Relaxed crystal structures

MnSi2O6 (P-1), relaxed in r2SCAN+U+rVV10:
{"group": "P-1", "cell": {"a": 5.117, "b": 5.123, "c": 9.272, "alpha": 86.24, "beta": 100.61, "gamma": 119.27}, "sites": [["Mn", "2i", 0.6558, 0.3444, 0.0001], ["Si", "2i", 0.7457, 0.9962, 0.2964], ["Si", "2i", 0.0877, 0.6561, 0.297], ["O", "2i", 0.6597, -0.0003, 0.1164], ["O", "2i", 0.036, 0.6246, 0.1167], ["O", "2i", 0.42, 0.387, 0.1096], ["O", "2i", 0.4422, 0.7733, 0.3606], ["O", "2i", 0.8814, 0.3317, 0.359], ["O", "2i", 0.9969, 0.8923, 0.3441]]}

Mn2Si4O11 (P-1), relaxed in r2SCAN+U+rVV10:
{"group": "P-1", "cell": {"a": 5.305, "b": 5.321, "c": 9.584, "alpha": 87.92, "beta": 99.77, "gamma": 119.78}, "sites": [["Mn", "2i", 0.6877, 0.3115, 0.0007], ["Si", "2i", 0.7106, 0.9767, 0.3013], ["Si", "2i", 0.0546, 0.6329, 0.3025], ["O", "2i", 0.6237, 0.9849, 0.1304], ["O", "2i", 0.0182, 0.5878, 0.1314], ["O", "1e", 0.5, 0.5, 0], ["O", "2i", 0.4062, 0.7984, 0.3644], ["O", "2i", 0.8921, 0.3118, 0.3645], ["O", "2i", 0.9096, 0.8228, 0.3395]]}

Al2Si4O11 (P-1), relaxed in r2SCAN+U+rVV10:
{"group": "P-1", "cell": {"a": 5.182, "b": 5.189, "c": 9.364, "alpha": 85.86, "beta": 100.73, "gamma": 118.64}, "sites": [["Al", "2i", 0.6879, 0.3127, 0.0002], ["Si", "2i", 0.7324, 0.9897, 0.2979], ["Si", "2i", 0.0871, 0.637, 0.2993], ["O", "2i", 0.6163, 1.0105, 0.1251], ["O", "2i", 0.051, 0.5757, 0.1259], ["O", "1e", 0.5, 0.5, 0], ["O", "2i", 0.4388, 0.7811, 0.3687], ["O", "2i", 0.8998, 0.3187, 0.3681], ["O", "2i", 0.9611, 0.8568, 0.3245]]}

MgMn2Si4O12 (P-1), relaxed in r2SCAN+U+rVV10:
{"group": "P-1", "cell": {"a": 5.223, "b": 5.229, "c": 9.345, "alpha": 85.24, "beta": 96.38, "gamma": 118.26}, "sites": [["Mg", "1a", 0, 0, 0], ["Mn", "2i", 0.6551, 0.3452, -0.0001], ["Si", "2i", 0.7434, 0.0162, 0.2977], ["Si", "2i", 0.0866, 0.6735, 0.2981], ["O", "2i", 0.7066, 0.0339, 0.1208], ["O", "2i", 0.0622, 0.6781, 0.1211], ["O", "2i", 0.3597, 0.3364, 0.099], ["O", "2i", 0.4261, 0.8234, 0.3579], ["O", "2i", 0.9072, 0.3415, 0.3576], ["O", "2i", 0.9405, 0.859, 0.3472]]}

CaMn2Si4O12 (P-1), relaxed in r2SCAN+U+rVV10:
{"group": "P-1", "cell": {"a": 5.297, "b": 5.301, "c": 9.359, "alpha": 85.42, "beta": 97.16, "gamma": 118.33}, "sites": [["Ca", "1a", 0, 0, 0], ["Mn", "2i", 0.6532, 0.3474, -0.0002], ["Si", "2i", 0.7322, 0.008, 0.301], ["Si", "2i", 0.0825, 0.6588, 0.3019], ["O", "2i", 0.6785, 0.0349, 0.1255], ["O", "2i", 0.0651, 0.6473, 0.1261], ["O", "2i", 0.3952, 0.3681, 0.1099], ["O", "2i", 0.4213, 0.8199, 0.3639], ["O", "2i", 0.9096, 0.3311, 0.3643], ["O", "2i", 0.9287, 0.8464, 0.3365]]}

Mn2TiSi4O12 (P-1), relaxed in r2SCAN+U+rVV10:
{"group": "P-1", "cell": {"a": 5.321, "b": 5.323, "c": 9.414, "alpha": 86.32, "beta": 93.93, "gamma": 119.89}, "sites": [["Ti", "1a", 0, 0, 0], ["Mn", "2i", 0.6569, 0.3432, -0.0004], ["Si", "2i", 0.7207, 0.0045, 0.3012], ["Si", "2i", 0.0511, 0.6738, 0.3013], ["O", "2i", 0.7063, 0.006, 0.126], ["O", "2i", 0.0242, 0.6858, 0.1261], ["O", "2i", 0.3042, 0.2875, 0.1037], ["O", "2i", 0.3902, 0.836, 0.3531], ["O", "2i", 0.8907, 0.3352, 0.3539], ["O", "2i", 0.888, 0.8321, 0.3602]]}

Mn3Re2O10 (R-3m), relaxed in r2SCAN+rVV10:
{"group": "R-3m", "cell": {"a": 6.134, "c": 22.135}, "sites": [["Mn", "9e", 0.5, 0, 0], ["Re", "6c", 0, 0, 0.089], ["O", "6c", 0, 0, 0.1657], ["O", "6c", 0, 0, 0.3674], ["O", "18h", 0.8463, 0.1537, 0.0582]]}

Mn3V2O10 (C2/m), relaxed in r2SCAN+rVV10:
{"group": "C2/m", "cell": {"a": 10.362, "b": 5.596, "c": 7.792, "beta": 116.55}, "sites": [["Mn", "2b", 0, 0.5, 0], ["Mn", "4e", 0.25, 0.25, 0], ["V", "4i", 0.0714, 0, 0.2517], ["O", "4i", 0.149, 0, 0.4776], ["O", "4i", 0.3799, 0, 0.1247], ["O", "4i", 0.8774, 0, 0.1558], ["O", "8j", 0.1224, 0.2568, 0.1611]]}

Mn2GeSi4O12 (P-1), relaxed in r2SCAN+U+rVV10:
{"group": "P-1", "cell": {"a": 5.324, "b": 5.326, "c": 9.359, "alpha": 85.84, "beta": 93.89, "gamma": 120.17}, "sites": [["Ge", "1a", 0, 0, 0], ["Mn", "2i", 0.6568, 0.3433, -0.0004], ["Si", "2i", 0.7263, 0.0057, 0.2996], ["Si", "2i", 0.0543, 0.6773, 0.2997], ["O", "2i", 0.7115, 0.005, 0.1232], ["O", "2i", 0.0239, 0.6904, 0.1233], ["O", "2i", 0.2903, 0.2734, 0.1002], ["O", "2i", 0.3938, 0.8348, 0.351], ["O", "2i", 0.8918, 0.3364, 0.3517], ["O", "2i", 0.8936, 0.8348, 0.3609]]}

Mn2GeSi4O12 (C2), relaxed in r2SCAN+U+rVV10:
{"group": "C2", "cell": {"a": 9.554, "b": 8.718, "c": 5.341, "beta": 110.56}, "sites": [["Mn", "2a", 0, 0.025, 0], ["Ge", "2a", 0, 0.4114, 0], ["Mn", "2b", 0, 0.213, 0.5], ["Si", "4c", 0.1986, 0.7124, -0.0161], ["Si", "4c", 0.2037, 0.8895, 0.504], ["O", "4c", 0.1188, 0.2245, 0.9263], ["O", "4c", 0.1142, 0.3874, 0.3569], ["O", "4c", 0.1336, 0.0538, 0.4032], ["O", "4c", 0.133, 0.8178, 0.7164], ["O", "4c", 0.1522, 0.7929, 0.22], ["O", "4c", 0.1359, 0.54, 0.9385]]}

Mn2GeSi4O12 (P1), relaxed in r2SCAN+U+rVV10:
{"group": "P1", "cell": {"a": 5.312, "b": 5.317, "c": 9.308, "alpha": 86.15, "beta": 98.09, "gamma": 120.01}, "sites": [["Ge", "1a", 0.6515, 0.3463, 0], ["Mn", "1a", -0.0002, 0.9975, -0.0006], ["Mn", "1a", 0.3451, 0.652, 0.0005], ["Si", "1a", 0.7239, 0.0165, 0.2973], ["Si", "1a", 0.0526, 0.6646, 0.2994], ["Si", "1a", 0.2613, 0.0178, 0.7014], ["Si", "1a", 0.9086, 0.3461, 0.7022], ["O", "1a", 0.386, 0.3161, 0.1101], ["O", "1a", 0.696, 0.0436, 0.1183], ["O", "1a", 1.0045, 0.6278, 0.1218], ["O", "1a", 0.4022, 0.8289, 0.3495], ["O", "1a", 0.8956, 0.3402, 0.3668], ["O", "1a", 0.9109, 0.8521, 0.3434], ["O", "1a", 0.6535, 0.6376, 0.89], ["O", "1a", 0.341, 0.0213, 0.8789], ["O", "1a", 0.9257, 0.3321, 0.8816], ["O", "1a", 0.0618, 0.1686, 0.6586], ["O", "1a", 0.568, 0.1922, 0.6332], ["O", "1a", 0.0851, 0.6808, 0.65]]}
